Relaxed surfaces of Co4Al2MnSc (R-3m)

Miller indices refer to the conventional cell with roughly a = 4.1 Å, c = 20.2 Å. A slab's termination, or an adsorbate's site, needn't be the most stable one. Unless it was free, the lattice is the bulk crystal's, which may come from another functional.

A (0001) slab (4 Al, 8 Co, 2 Mn and 2 Sc atoms, net moment 11.8 μB), relaxed in r2SCAN with the first 6 atoms held:
16
Lattice="4.087 0 0 -2.0435 3.5395 0 0 0 27.4581" pbc="T T F"
Co 0 2.36 11.62
Al 0 0 12.436
Co 2.044 1.18 13.274
Sc 0 2.36 14.184
Co 0 0 15.095
Al 2.044 1.18 15.933
Sc 0 0 7.341
Co 2.044 1.18 8.424
Al 0 2.36 9.234
Co 0 0 9.926
Mn 2.044 1.18 10.839
Co 0 2.36 16.731
Mn 0 0 17.505
Co 2.044 1.18 18.518
Al 0 2.36 19.128
Co 0 0 19.849

A (01-18) slab (10 Al, 20 Co, 5 Mn and 5 Sc atoms, net moment 30.5 μB), relaxed in r2SCAN:
40
Lattice="4.087 0 0 0 11.5947 0 0 0 23.2351" pbc="T T F"
Sc 2.044 2.949 7.289
Co 0 10.151 7.405
Co 0 1.348 7.455
Co 0 7.224 7.525
Al 2.044 11.568 7.531
Co 0 4.578 7.561
Mn 2.044 8.693 7.615
Al 2.044 5.888 7.658
Co 2.044 1.593 9.537
Al 0 2.993 9.53
Al 0 8.692 9.512
Co 2.044 10.151 9.53
Sc 0 0.055 9.562
Co 2.044 4.362 9.556
Mn 0 5.824 9.595
Co 2.044 7.252 9.582
Co 0 1.564 11.639
Mn 2.044 2.951 11.618
Co 0 4.337 11.596
Al 2.044 5.77 11.576
Co 0 7.249 11.577
Sc 2.044 8.748 11.618
Al 2.044 0.132 11.659
Co 0 10.247 11.658
Mn 0 0.078 13.641
Co 2.044 1.54 13.679
Al 0 2.909 13.705
Co 2.044 4.308 13.698
Sc 0 5.847 13.674
Co 2.044 7.346 13.705
Al 0 8.804 13.723
Co 2.044 10.244 13.653
Al 2.044 0.014 15.577
Mn 2.044 8.804 15.621
Co 0 1.324 15.674
Al 2.044 5.929 15.704
Co 0 10.273 15.711
Co 0 4.554 15.78
Co 0 7.346 15.83
Sc 2.044 2.953 15.946

A (11-20) slab (12 Al, 24 Co, 6 Mn and 6 Sc atoms, net moment 33.3 μB), relaxed in r2SCAN:
48
Lattice="7.0789 0 0 2.3596 6.7343 0 0 0 25.1175" pbc="T T F"
Sc 4.719 3.367 7.232
Co 7.165 2.549 7.357
Co 2.274 4.186 7.357
Mn 0 0 7.514
Co 4.641 0.767 7.486
Al 2.34 1.629 7.519
Al 7.098 5.105 7.519
Co 4.797 5.967 7.486
Al 5.89 1.657 9.427
Co 3.577 2.493 9.43
Co 5.862 4.241 9.43
Al 3.548 5.077 9.427
Mn 3.539 0 9.513
Co 1.169 0.788 9.529
Sc 1.18 3.367 9.47
Co 8.269 5.946 9.529
Co 4.741 0.812 11.545
Al 2.382 1.625 11.515
Co 7.083 2.45 11.529
Sc 4.719 3.367 11.527
Co 2.355 4.285 11.529
Al 7.057 5.109 11.515
Co 4.698 5.923 11.545
Mn 0 0 11.556
Mn 3.539 0 13.561
Co 1.201 0.812 13.572
Al 5.921 1.625 13.602
Co 3.544 2.45 13.589
Sc 1.18 3.367 13.59
Co 5.895 4.285 13.589
Al 3.517 5.109 13.602
Co 8.237 5.923 13.572
Mn 0 0 15.605
Co 4.709 0.788 15.589
Sc 4.719 3.367 15.647
Co 4.73 5.946 15.589
Al 2.351 1.657 15.691
Co 7.116 2.493 15.688
Co 2.323 4.241 15.688
Al 7.088 5.077 15.691
Mn 3.539 0 17.604
Co 1.102 0.767 17.632
Al 5.88 1.629 17.599
Al 3.559 5.105 17.599
Co 8.337 5.967 17.632
Co 3.625 2.549 17.76
Co 5.813 4.186 17.76
Sc 1.18 3.367 17.885

A (10-11) slab (12 Al, 24 Co, 6 Mn and 6 Sc atoms, net moment 37.8 μB), relaxed in r2SCAN:
48
Lattice="7.1358 0 0 2.3408 7.8317 0 0 0 25.3591" pbc="T T F"
Mn 2.426 7.808 7.599
Co 4.873 0.663 7.787
Co 8.303 3.92 7.817
Al 2.335 1.454 8.368
Al 3.323 5.384 8.445
Co 7.24 2.12 8.799
Co 8.3 6.038 8.792
Sc 4.829 2.926 8.984
Sc 5.879 6.671 8.994
Co 2.349 3.558 9.685
Co 3.523 7.482 9.686
Al 5.964 0.354 10.04
Al 7.166 4.257 10.108
Co 3.545 1.083 10.419
Co 4.626 5.006 10.483
Mn 1.2 1.766 10.982
Mn 2.298 5.718 10.993
Co 5.972 2.487 11.283
Co 7.102 6.403 11.284
Al 3.523 3.193 11.814
Al 4.686 7.151 11.811
Co 1.207 3.901 12.249
Co 2.357 7.829 12.215
Sc 4.738 0.717 12.68
Sc 5.909 4.632 12.68
Co 2.325 1.436 13.144
Co 3.474 5.364 13.11
Al 7.131 2.114 13.548
Al 8.295 6.072 13.545
Co 4.715 2.862 14.075
Co 5.845 6.778 14.076
Mn 2.384 3.547 14.366
Mn 3.481 7.499 14.377
Co 5.932 0.35 14.94
Co 7.192 4.259 14.876
Al 3.513 1.079 15.319
Al 4.652 5.008 15.251
Co 1.159 1.783 15.673
Co 2.332 5.707 15.674
Sc 5.938 2.594 16.365
Sc 6.988 6.339 16.375
Co 3.517 3.227 16.567
Co 4.578 7.145 16.56
Al 1.359 3.88 16.914
Al 2.347 7.811 16.991
Co 3.515 5.345 17.543
Co 4.604 0.77 17.572
Mn 2.256 1.457 17.76

A (01-15) slab (16 Al, 32 Co, 8 Mn and 8 Sc atoms, net moment 49.7 μB), relaxed in r2SCAN:
64
Lattice="4.087 0 0 0 17.9054 0 0 0 25.5497" pbc="T T F"
Mn 0 0.109 7.616
Co 2.044 16.459 7.866
Co 0 7.468 8.045
Al 2.044 6.08 8.169
Al 0 15.217 8.247
Co 2.044 13.919 8.433
Sc 2.044 3.222 8.454
Co 0 4.888 8.539
Sc 0 12.26 8.548
Co 2.044 10.728 9.077
Co 0 1.932 9.179
Al 2.044 0.463 9.472
Al 0 9.451 9.517
Co 2.044 8.016 9.576
Co 0 16.999 9.821
Mn 0 6.593 10.241
Mn 2.044 15.589 10.152
Co 0 14.161 10.423
Co 2.044 5.172 10.466
Al 2.044 12.809 10.7
Al 0 3.863 10.787
Co 0 11.448 11.047
Co 2.044 2.493 11.062
Sc 0 1.014 11.485
Sc 2.044 9.963 11.451
Co 2.044 17.43 11.749
Co 0 8.489 11.768
Al 2.044 7.03 12.064
Al 0 15.982 12.082
Co 2.044 14.581 12.412
Co 0 5.624 12.476
Mn 2.044 4.284 12.799
Mn 0 13.245 12.751
Co 0 2.948 13.138
Co 2.044 11.906 13.074
Al 2.044 1.547 13.467
Al 0 10.499 13.486
Co 0 0.1 13.8
Co 2.044 9.04 13.782
Sc 0 7.566 14.099
Sc 2.044 16.515 14.065
Co 2.044 6.081 14.503
Co 0 15.036 14.487
Al 2.044 13.667 14.762
Al 0 4.72 14.85
Co 2.044 3.369 15.127
Co 0 12.358 15.084
Mn 2.044 10.937 15.309
Mn 0 1.94 15.397
Co 2.044 0.53 15.729
Al 2.044 8.079 16.032
Co 0 9.513 15.973
Al 0 17.066 16.078
Co 2.044 15.597 16.37
Co 0 6.801 16.473
Sc 2.044 5.27 17.002
Co 2.044 12.641 17.011
Co 0 3.611 17.117
Sc 0 14.308 17.095
Al 2.044 2.313 17.302
Al 0 11.449 17.38
Co 2.044 10.061 17.505
Co 0 1.071 17.683
Mn 2.044 17.42 17.933
